Relaxed structures from a DFT study of Cd on C's site in SiC (P63mc)

They can include metastable forms and reference structures, such as a clean host or a free molecule. Learned potentials proposed many of the starting structures, and made any amorphous part.

A periodic cell (C47CdSi48, net moment 2 μB), relaxed in DD-RSH-CAM:
96
Lattice="0 0 10.0772 9.2335 5.3309 0 0 10.6619 0" pbc="T T T"
Si 4.632 2.675 0.006
Si 0.001 5.323 0.001
Si 3.094 5.338 0.006
Si 6.163 5.334 0.003
Si 1.539 7.978 0.006
Si 4.604 8.006 0.007
Si 3.072 10.666 0.001
Si 6.141 10.67 0.006
Si 7.697 13.31 0.007
C 1.609 2.705 1.782
C 7.63 8.034 1.782
C 0.001 10.586 1.783
C 0.001 5.321 1.895
C 3.089 5.338 1.889
C 6.165 5.336 1.896
C 1.541 7.983 1.89
C 4.607 8.002 1.89
C 3.07 10.666 1.894
C 6.146 10.669 1.889
C 4.63 13.332 1.889
C 7.695 13.315 1.89
Si 0.003 1.778 2.068
Si 3.08 1.79 2.503
Si 1.552 4.436 2.503
Si 4.624 4.446 2.518
Si 0 7.098 2.519
Si 3.078 7.108 2.52
Si 6.154 7.121 2.506
Si 1.528 9.764 2.505
Si 4.609 9.777 2.519
Si 7.681 9.768 2.505
Si 6.156 12.438 2.52
Si 7.706 15.096 2.506
Cd 9.23 7.106 4.337
C 4.627 4.448 4.413
C 1.576 4.5 4.407
C 0 7.095 4.414
C 3.079 7.109 4.409
C 6.087 7.112 4.41
C 1.575 9.707 4.409
C 4.606 9.779 4.413
C 7.654 9.836 4.409
C 3.148 12.44 4.407
C 6.158 12.438 4.409
C 7.665 15.043 4.41
Si -0.001 5.325 5.038
Si 6.162 5.334 5.038
Si 3.112 5.363 5.037
Si 1.55 7.947 5.039
Si 4.573 8.01 5.037
Si 3.074 10.663 5.038
Si 6.12 10.695 5.038
Si 4.663 13.34 5.037
Si 7.685 13.281 5.037
Si 1.853 2.845 5.2
Si 7.385 8.178 5.205
Si 0.005 10.302 5.205
C 0 5.327 6.922
C 3.091 5.34 6.923
C 6.158 5.331 6.923
C 1.541 7.978 6.926
C 4.603 8.003 6.925
C 3.076 10.662 6.922
C 6.142 10.671 6.925
C 4.632 13.333 6.923
C 7.694 13.311 6.925
C 1.587 2.692 7.02
C 7.645 8.024 7.028
C 0 10.604 7.027
Si 0.001 3.566 7.566
Si 3.13 3.583 7.591
Si 1.548 6.208 7.562
Si 4.622 6.23 7.562
Si 7.685 6.212 7.568
Si 0.002 8.826 7.595
Si 3.067 8.883 7.563
Si 6.106 8.914 7.595
Si 1.551 11.543 7.566
Si 7.688 11.54 7.562
Si 4.613 11.562 7.562
Si 6.169 14.213 7.563
C 0.002 3.559 9.443
C 3.13 3.583 9.447
C 7.692 6.217 9.443
C 0.003 8.826 9.449
C 6.107 8.916 9.449
C 1.545 11.548 9.443
C 1.547 6.205 9.456
C 4.628 6.232 9.456
C 3.065 8.887 9.456
C 7.691 11.537 9.456
C 4.61 11.563 9.456
C 6.173 14.217 9.457
Si 1.578 2.687 10.014
Si 7.658 8.018 10.014
Si 0.001 10.619 10.015

A periodic cell (C47CdSi48, charge -1, net moment 1 μB), relaxed in DD-RSH-CAM:
96
Lattice="0 0 10.0772 9.2335 5.3309 0 0 10.6619 0" pbc="T T T"
Si 4.634 2.678 0.008
Si 0.002 5.32 0.001
Si 3.098 5.338 0.008
Si 6.166 5.336 0.003
Si 1.539 7.979 0.007
Si 4.606 8.008 0.005
Si 3.07 10.667 0.001
Si 6.141 10.669 0.007
Si 7.7 13.31 0.006
C 1.605 2.703 1.783
C 7.632 8.029 1.786
C 9.231 15.92 1.786
C 3.09 5.341 1.889
C 6.164 5.335 1.894
C 1.54 7.984 1.891
C 4.605 8.002 1.887
C 9.232 10.65 1.893
C 3.067 10.666 1.893
C 6.146 10.667 1.89
C 4.633 13.332 1.889
C 7.694 13.312 1.887
Si 0.001 1.776 2.114
Si 3.081 1.791 2.511
Si 1.553 4.438 2.512
Si 4.623 4.445 2.522
Si 3.078 7.111 2.527
Si 6.152 7.12 2.51
Si 1.521 9.767 2.51
Si 4.606 9.777 2.521
Si 7.681 9.76 2.51
Si 6.157 12.435 2.527
Si 9.232 12.428 2.522
Si 7.702 15.092 2.511
Cd 0.047 1.795 4.383
C 4.624 4.447 4.413
C 1.599 4.547 4.403
C 3.075 7.126 4.412
C 6.049 7.108 4.406
C 1.551 9.718 4.41
C 4.599 9.78 4.413
C 7.655 9.811 4.411
C 3.187 12.441 4.403
C 6.163 12.422 4.413
C 9.229 12.421 4.414
C 7.633 15.001 4.405
Si 0.005 5.312 5.031
Si 6.158 5.33 5.03
Si 3.112 5.374 5.035
Si 1.539 7.958 5.036
Si 4.564 8.016 5.036
Si 3.062 10.675 5.03
Si 6.122 10.68 5.036
Si 4.666 13.336 5.035
Si 7.681 13.267 5.036
Si 1.867 2.865 5.185
Si 7.39 8.122 5.184
Si 9.181 15.658 5.183
C 0.002 5.324 6.919
C 3.096 5.346 6.925
C 6.159 5.331 6.919
C 1.54 7.979 6.925
C 4.604 8.006 6.927
C 3.073 10.665 6.919
C 6.143 10.669 6.925
C 4.639 13.333 6.925
C 7.696 13.308 6.927
C 1.602 2.702 7.039
C 7.645 8.021 7.022
C 9.23 15.933 7.024
Si 1.546 0.892 7.556
Si 0.009 3.557 7.557
Si 3.13 3.583 7.586
Si 1.55 6.208 7.559
Si 4.624 6.233 7.56
Si 7.689 6.213 7.56
Si 0.003 8.832 7.589
Si 3.065 8.885 7.559
Si 6.114 8.912 7.59
Si 7.69 11.537 7.559
Si 4.613 11.563 7.558
Si 6.171 14.213 7.56
C 0.003 3.559 9.441
C 7.692 6.216 9.441
C 0.005 8.827 9.448
C 6.111 8.915 9.448
C 1.545 11.549 9.44
C 3.14 3.588 9.45
C 1.548 6.205 9.455
C 4.631 6.234 9.456
C 3.065 8.887 9.454
C 7.691 11.536 9.454
C 4.61 11.563 9.455
C 6.177 14.219 9.456
Si 1.581 2.689 10.016
Si 7.664 8.015 10.02
Si 0.001 10.623 10.019

A periodic cell (C47CdSi48, charge -2), relaxed in DD-RSH-CAM:
96
Lattice="0 0 10.0772 9.2335 5.3309 0 0 10.6619 0" pbc="T T T"
Si 4.631 2.678 0.008
Si 0 5.317 0.002
Si 3.096 5.335 0.008
Si 6.169 5.338 0.002
Si 1.536 7.976 0.007
Si 4.603 8.009 0.007
Si 3.066 10.668 0.002
Si 6.136 10.669 0.007
Si 7.7 13.309 0.007
C 1.596 2.697 1.792
C 7.633 8.03 1.786
C -0.001 10.591 1.788
C 3.089 5.337 1.888
C 6.166 5.337 1.893
C 1.542 7.979 1.888
C 4.603 8.001 1.888
C 9.232 10.649 1.892
C 3.067 10.666 1.891
C 6.142 10.672 1.887
C 4.629 13.333 1.888
C 7.693 13.312 1.888
Si 9.227 7.105 2.161
Si 3.076 1.79 2.517
Si 1.55 4.432 2.517
Si 4.625 4.446 2.524
Si 3.078 7.105 2.534
Si 6.154 7.123 2.517
Si 1.525 9.761 2.518
Si 4.606 9.778 2.524
Si 7.677 9.767 2.518
Si 6.155 12.44 2.534
Si 9.232 12.427 2.524
Si 7.708 15.095 2.518
Cd 0.007 1.78 4.427
C 1.6 4.537 4.404
C 4.635 4.452 4.414
C 0.001 7.086 4.413
C 3.083 7.103 4.416
C 6.046 7.121 4.405
C 1.599 9.653 4.405
C 4.6 9.783 4.413
C 7.62 9.88 4.405
C 3.197 12.441 4.404
C 6.158 12.445 4.416
C 7.652 15.006 4.406
Si 6.181 5.345 5.023
Si 3.118 5.361 5.034
Si 1.553 7.933 5.034
Si 4.571 8.014 5.033
Si 9.23 10.638 5.023
Si 3.059 10.668 5.023
Si 6.111 10.703 5.034
Si 4.667 13.346 5.034
Si 7.689 13.28 5.033
Si 1.848 2.838 5.166
Si 7.408 8.175 5.159
Si 0.017 10.321 5.159
C -0.001 5.322 6.917
C 3.096 5.342 6.926
C 6.163 5.334 6.917
C 1.542 7.971 6.927
C 4.6 8.005 6.927
C 3.071 10.664 6.917
C 6.136 10.675 6.927
C 4.637 13.336 6.926
C 7.695 13.307 6.927
C 1.599 2.699 7.031
C 7.636 8.032 7.029
C 0.002 10.593 7.028
Si 1.539 0.889 7.549
Si 0.002 3.551 7.549
Si 7.699 6.221 7.546
Si 3.123 3.579 7.582
Si 1.549 6.203 7.557
Si 4.625 6.233 7.556
Si 0.003 8.835 7.582
Si 3.063 8.883 7.557
Si 6.114 8.911 7.582
Si 7.687 11.537 7.556
Si 4.609 11.565 7.557
Si 6.173 14.215 7.557
C 0.001 3.558 9.439
C 7.693 6.218 9.436
C 0.003 8.823 9.449
C 6.103 8.918 9.449
C 1.543 11.548 9.439
C 3.133 3.585 9.451
C 1.547 6.201 9.454
C 4.63 6.234 9.455
C 3.062 8.887 9.454
C 7.689 11.534 9.454
C 4.606 11.565 9.454
C 6.175 14.219 9.455
Si 1.572 2.684 10.024
Si 7.661 8.015 10.021
Si 0 10.622 10.022

A periodic cell (C47CdSi48), relaxed in DD-RSH-CAM:
96
Lattice="0 0 10.0772 9.2335 5.3309 0 0 10.6619 0" pbc="T T T"
Si 0.002 5.322 0.004
Si 3.099 5.34 0.008
Si 6.162 5.332 0.005
Si 1.54 7.98 0.007
Si 4.607 8.005 0.007
Si 3.071 10.666 0
Si 6.145 10.666 0.01
Si 4.637 13.337 0.01
Si 7.699 13.308 0.003
C 1.612 2.706 1.775
C 7.641 8.018 1.794
C 9.226 15.908 1.773
C -0.001 5.318 1.897
C 3.092 5.343 1.889
C 6.162 5.332 1.896
C 1.539 7.986 1.895
C 4.611 8.001 1.89
C 3.067 10.665 1.896
C 6.151 10.656 1.896
C 4.635 13.328 1.893
C 7.694 13.307 1.886
Si 0.018 1.76 2.078
Si 3.082 1.793 2.506
Si 1.557 4.444 2.506
Si 4.62 4.443 2.521
Si 3.079 7.115 2.522
Si 6.156 7.114 2.507
Si 7.69 9.747 2.506
Si 1.514 9.773 2.5
Si 4.606 9.774 2.52
Si 6.159 12.426 2.522
Si 9.231 12.427 2.521
Si 7.695 15.084 2.5
Cd 0.089 1.792 4.349
C 4.612 4.447 4.413
C 1.605 4.572 4.401
C 6.074 7.098 4.412
C 3.074 7.157 4.41
C 7.696 9.737 4.417
C 1.495 9.794 4.412
C 4.592 9.78 4.415
C 6.159 12.393 4.41
C 9.222 12.423 4.415
C 3.158 12.45 4.405
C 7.603 14.986 4.401
Si 0.014 5.316 5.039
Si 6.137 5.316 5.038
Si 3.111 5.395 5.038
Si 1.521 7.982 5.039
Si 4.565 8.023 5.043
Si 3.055 10.688 5.039
Si 6.125 10.654 5.043
Si 7.667 13.249 5.04
Si 4.656 13.328 5.038
Si 1.865 2.912 5.199
Si 7.391 8.081 5.228
Si 9.099 15.654 5.197
C 0.002 5.325 6.923
C 6.153 5.327 6.924
C 3.095 5.351 6.926
C 1.539 7.987 6.923
C 4.607 8.007 6.93
C 3.072 10.666 6.921
C 6.147 10.661 6.928
C 4.638 13.33 6.924
C 7.693 13.307 6.926
C 1.604 2.708 7.042
C 7.652 8.011 7.032
C 9.22 15.943 7.013
Si 1.55 0.894 7.558
Si 0.015 3.563 7.568
Si 3.136 3.587 7.592
Si 1.55 6.212 7.562
Si 4.621 6.232 7.566
Si 7.677 6.205 7.578
Si 0.001 8.827 7.591
Si 3.066 8.888 7.563
Si 6.111 8.911 7.603
Si 7.691 11.536 7.564
Si 4.614 11.561 7.562
Si 6.168 14.209 7.564
C 0.005 3.559 9.446
C 7.689 6.213 9.448
C 0.005 8.828 9.443
C 1.543 11.549 9.438
C 3.144 3.589 9.451
C 1.548 6.207 9.457
C 4.631 6.234 9.457
C 3.068 8.887 9.457
C 6.117 8.91 9.455
C 7.692 11.535 9.456
C 4.613 11.559 9.458
C 6.176 14.216 9.457
Si 1.587 2.692 10.009
Si 7.668 8.01 10.022
Si -0.001 10.617 10.01

A periodic cell (C47CdSi48, charge +2), relaxed in DD-RSH-CAM:
96
Lattice="0 0 10.0772 9.2335 5.3309 0 0 10.6619 0" pbc="T T T"
Si 6.158 5.332 0.004
Si 1.546 7.982 0.015
Si 4.605 8.005 0.009
Si 6.147 10.674 0.01
Si 7.694 13.311 0.013
C 1.649 2.733 1.752
C 7.661 8.031 1.805
C 0.009 10.628 1.817
C 0.006 5.328 1.893
C 3.1 5.349 1.881
C 6.168 5.339 1.899
C 1.546 7.996 1.9
C 4.62 8.008 1.893
C 3.076 10.671 1.894
C 6.157 10.67 1.896
C 4.64 13.339 1.881
C 7.704 13.325 1.896
Si 0.072 1.837 2.014
Si 3.101 1.794 2.477
Si 4.627 4.45 2.51
Si 1.565 4.459 2.478
Si 0.006 7.105 2.516
Si 3.087 7.119 2.51
Si 6.16 7.12 2.494
Si 1.534 9.777 2.503
Si 4.616 9.782 2.516
Si 7.693 9.772 2.501
Si 6.165 12.441 2.51
Si 7.704 15.103 2.498
Cd 9.135 6.983 4.282
C 4.62 4.445 4.408
C 1.557 4.479 4.391
C 3.075 7.122 4.403
C 6.12 7.099 4.41
C 1.537 9.771 4.416
C 4.603 9.776 4.414
C 7.692 9.774 4.414
C 3.11 12.437 4.391
C 6.158 12.423 4.403
C 9.229 12.426 4.415
C 7.663 15.066 4.413
Si 3.111 5.368 5.035
Si 1.537 7.956 5.05
Si 4.57 8.012 5.046
Si 6.12 10.679 5.047
Si 4.662 13.337 5.036
Si 7.681 13.272 5.047
Si 1.843 2.848 5.142
Si 0.002 5.33 5.05
Si 6.145 5.323 5.054
Si 3.076 10.664 5.051
Si 7.33 8.182 5.267
Si 9.205 15.536 5.301
C 1.542 2.667 6.938
C -0.001 5.331 6.925
C 3.084 5.339 6.912
C 6.153 5.328 6.928
C 1.537 7.984 6.932
C 4.604 8 6.928
C 3.077 10.66 6.925
C 6.145 10.664 6.928
C 4.627 13.326 6.912
C 7.692 13.312 6.931
C 7.649 8.014 7.04
C 9.226 15.931 7.065
Si 3.128 3.582 7.558
Si 1.546 6.211 7.566
Si 4.619 6.227 7.567
Si 7.671 6.203 7.592
Si 3.068 8.881 7.57
Si 6.098 8.916 7.615
Si 9.229 8.907 7.566
Si 1.555 11.532 7.569
Si 7.687 11.54 7.57
Si 4.614 11.557 7.565
Si 9.232 14.141 7.631
Si 6.164 14.211 7.568
C 1.548 0.894 9.441
C 0.009 3.56 9.438
C 3.125 3.581 9.412
C 1.548 6.212 9.455
C 4.628 6.233 9.455
C 7.691 6.218 9.459
C 0.005 8.834 9.477
C 3.069 8.888 9.459
C 6.116 8.913 9.464
C 7.694 11.541 9.459
C 4.615 11.561 9.455
C 6.173 14.218 9.456
Si 1.593 2.698 9.986
Si 7.665 8.017 10.013
Si 0.002 10.629 10.019
Si 0.004 5.331 10.075
Si 3.094 5.343 10.069
Si 3.079 10.666 10.075
Si 4.635 13.335 10.069

A periodic cell (C47CdSi48, charge +1, net moment 3 μB), relaxed in DD-RSH-CAM:
96
Lattice="0 0 10.0772 9.2335 5.3309 0 0 10.6619 0" pbc="T T T"
Si 0 5.326 0.001
Si 3.091 5.34 0.006
Si 6.159 5.332 0.002
Si 1.541 7.978 0.005
Si 4.601 8.002 0.006
Si 3.075 10.662 0.001
Si 6.142 10.671 0.005
Si 4.632 13.332 0.006
Si 7.693 13.31 0.006
C 1.585 2.691 1.817
C 7.644 8.023 1.814
C 9.232 15.935 1.815
C 3.087 5.335 1.889
C 6.161 5.333 1.896
C 1.539 7.983 1.888
C 4.606 8 1.888
C 3.071 10.663 1.895
C 6.145 10.666 1.888
C 9.232 10.653 1.895
C 4.626 13.331 1.889
C 7.694 13.315 1.889
Si 9.23 7.105 2.077
Si 1.549 4.449 2.506
Si 4.62 4.443 2.519
Si 3.076 7.106 2.519
Si 6.14 7.113 2.507
Si 1.539 9.755 2.506
Si 4.61 9.774 2.52
Si 7.679 9.781 2.506
Si 3.09 12.443 2.506
Si 6.154 12.437 2.519
Si 9.232 12.431 2.52
Si 7.692 15.087 2.507
Cd 0 1.777 4.404
C 4.625 4.446 4.414
C 1.578 4.51 4.407
C 3.078 7.107 4.407
C 6.075 7.109 4.408
C 1.582 9.697 4.406
C 4.607 9.776 4.414
C 7.651 9.846 4.406
C 3.158 12.436 4.406
C 6.157 12.437 4.407
C 9.232 12.427 4.414
C 7.657 15.034 4.408
Si 6.155 5.33 5.044
Si 3.116 5.368 5.04
Si 1.553 7.938 5.041
Si 4.563 8.009 5.039
Si 3.079 10.659 5.043
Si 6.114 10.701 5.04
Si 9.232 10.662 5.043
Si 4.67 13.34 5.04
Si 7.68 13.273 5.039
Si 1.888 2.865 5.187
Si 7.351 8.198 5.184
Si 0.005 10.261 5.184
C 0 5.329 6.924
C 3.09 5.338 6.927
C 6.156 5.33 6.924
C 1.54 7.98 6.927
C 4.604 8.001 6.927
C 3.077 10.661 6.924
C 6.143 10.669 6.927
C 4.63 13.332 6.927
C 7.694 13.312 6.927
C 1.579 2.687 7.004
C 7.655 8.018 7.004
C 0 10.615 7.004
Si 0.001 3.569 7.562
Si 3.127 3.581 7.595
Si 1.546 6.209 7.565
Si 4.621 6.229 7.564
Si 7.681 6.21 7.561
Si 0.001 8.829 7.594
Si 3.068 8.882 7.564
Si 6.109 8.911 7.594
Si 1.554 11.541 7.562
Si 7.688 11.541 7.564
Si 4.613 11.559 7.565
Si 6.167 14.212 7.564
C 0.001 3.555 9.445
C 7.694 6.218 9.444
C 1.542 11.548 9.445
C 3.119 3.576 9.458
C 1.544 6.207 9.456
C 4.626 6.228 9.457
C 0.001 8.837 9.456
C 3.067 8.886 9.456
C 6.116 8.908 9.456
C 7.691 11.538 9.456
C 4.609 11.559 9.456
C 6.169 14.217 9.457
Si 1.573 2.684 10.017
Si 7.66 8.015 10.015
Si 0 10.62 10.016

A periodic cell (C47CdSi48, charge +3, atomic moments summing to 0.5 μB), relaxed in r2SCAN:
96
Lattice="0 0 10.0772 9.2335 5.3309 0 0 10.6619 0" pbc="T T T"
Si 3.083 5.35 0.004
Si 1.54 7.988 -0.001
Si 4.597 8.005 0
Si 4.629 13.333 0.004
Si 7.685 13.317 0.002
C 1.577 2.697 1.815
C 7.631 8.031 1.798
C 9.223 15.934 1.803
C 4.617 2.675 1.889
C 3.079 5.342 1.889
C 6.154 5.339 1.894
C 1.53 7.993 1.885
C 4.605 8.006 1.886
C 3.068 10.669 1.891
C 6.143 10.667 1.884
C 9.227 10.66 1.892
C 7.687 13.322 1.887
Si 9.21 7.106 1.962
Si 3.083 1.784 2.486
Si 4.613 4.45 2.509
Si 1.542 4.456 2.489
Si 3.07 7.116 2.501
Si 6.136 7.117 2.49
Si 1.534 9.766 2.483
Si 4.606 9.779 2.508
Si 7.678 9.784 2.485
Si 6.148 12.439 2.501
Si 9.225 12.439 2.508
Si 7.684 15.093 2.49
Cd 0.056 1.808 4.29
C 1.548 4.468 4.404
C 4.622 4.455 4.408
C 3.072 7.125 4.397
C 6.126 7.111 4.405
C 1.552 9.761 4.398
C 4.604 9.782 4.406
C 7.684 9.799 4.401
C 3.1 12.441 4.402
C 6.154 12.433 4.397
C 9.227 12.433 4.407
C 7.677 15.086 4.405
Si 3.117 5.376 5.046
Si 1.537 7.952 5.047
Si 4.564 8.022 5.045
Si 6.11 10.694 5.048
Si 7.681 13.277 5.043
Si 4.665 13.351 5.047
Si 6.147 5.332 5.056
Si 3.083 10.662 5.054
Si 9.232 10.675 5.055
Si 7.338 8.202 5.216
Si 9.229 15.584 5.221
Si 1.943 2.903 5.258
C 4.627 2.673 6.925
C -0.001 5.338 6.924
C 3.086 5.346 6.924
C 6.15 5.332 6.926
C 1.539 7.991 6.924
C 4.604 8.005 6.922
C 3.076 10.667 6.923
C 6.145 10.673 6.924
C 7.688 13.319 6.921
C 1.571 2.69 7.012
C 7.673 8.011 6.987
C 9.229 15.969 6.992
Si 3.142 3.597 7.609
Si 1.544 6.22 7.568
Si 4.62 6.234 7.57
Si 7.667 6.208 7.571
Si 3.067 8.889 7.566
Si 6.098 8.922 7.592
Si 9.232 8.92 7.573
Si 1.56 11.541 7.573
Si 7.687 11.547 7.568
Si 4.611 11.562 7.567
Si 6.163 14.217 7.57
Si 9.231 14.154 7.593
C 1.539 0.89 9.443
C 7.687 6.222 9.441
C 6.115 8.912 9.445
C 9.229 8.895 9.443
C 9.229 14.177 9.447
C 3.111 3.581 9.461
C 6.161 3.559 9.456
C 1.54 6.217 9.454
C 4.62 6.232 9.457
C 3.066 8.891 9.453
C 7.689 11.547 9.454
C 4.608 11.563 9.453
Si 1.567 2.688 10.004
Si 7.653 8.022 9.996
Si 9.229 15.954 9.998
Si 6.15 5.333 10.076
Si 3.076 10.666 10.073
Si 6.142 10.68 10.076
Si 9.231 10.67 10.074
